Relaxed structures: P63/mmc Zn(0001) on P-3m1 BaMg2As2(0001)

3 cells of Zn(0001) on 1 of BaMg2As2(0001), with [01-10] along [11-20]; the film is strained by −1.8% and −1.8% in the plane and +4.2% along its normal. The learned potential PET-MAD placed the film on the substrate, for up to three pairs of terminations. DFT then relaxed up to 6 Å on each side of the interface, with the rest of the substrate held and the rest of the film rigid, and the same atoms of each slab alone.

The interface (As6Ba3Mg6Zn15), relaxed in r2SCAN+rVV10:
30
Lattice="4.468 0 0 -2.234 3.8694 0 0 0 48" pbc="T T F"
Mg 2.23 1.292 7.36
As -0.003 2.58 7.937
Ba 0.002 0.005 10.134
As 2.234 1.29 12.24
Mg 0 2.58 13.039
Mg 2.234 1.29 14.936
As 0 2.58 15.734
Ba 0 0 17.852
As 2.234 1.29 19.969
Mg 0 2.58 20.767
Mg 2.234 1.29 22.665
As 0 2.58 23.463
Ba 4.458 0.01 25.572
As 2.224 1.301 27.675
Mg -0.015 2.595 28.505
Zn 2.231 1.325 30.302
Zn -0.006 0.035 31.046
Zn -0.032 2.63 31.228
Zn -1.516 2.635 33.447
Zn 2.965 0.079 33.453
Zn 0.744 1.347 33.453
Zn -0.016 0.059 35.807
Zn 2.218 1.349 35.807
Zn -0.016 2.639 35.807
Zn 2.963 0.053 38.191
Zn 0.729 1.343 38.191
Zn -1.505 2.633 38.191
Zn -0.019 0.055 40.647
Zn 2.215 1.344 40.647
Zn -0.019 2.634 40.647

The strained slab of P63/mmc Zn(0001) alone (Zn15), relaxed in r2SCAN+rVV10:
15
Lattice="4.468 0 0 -2.234 3.8694 0 0 0 23.04" pbc="T T F"
Zn -0.029 0.061 6.716
Zn 2.205 1.35 6.716
Zn -0.029 2.64 6.716
Zn 2.959 0.074 9.173
Zn 0.725 1.364 9.173
Zn -1.509 2.654 9.173
Zn -0.024 0.068 11.513
Zn 2.21 1.358 11.513
Zn -0.024 2.648 11.513
Zn 2.955 0.063 13.896
Zn 0.721 1.353 13.896
Zn -1.513 2.642 13.896
Zn -0.026 0.064 16.352
Zn 2.208 1.354 16.352
Zn -0.026 2.644 16.352
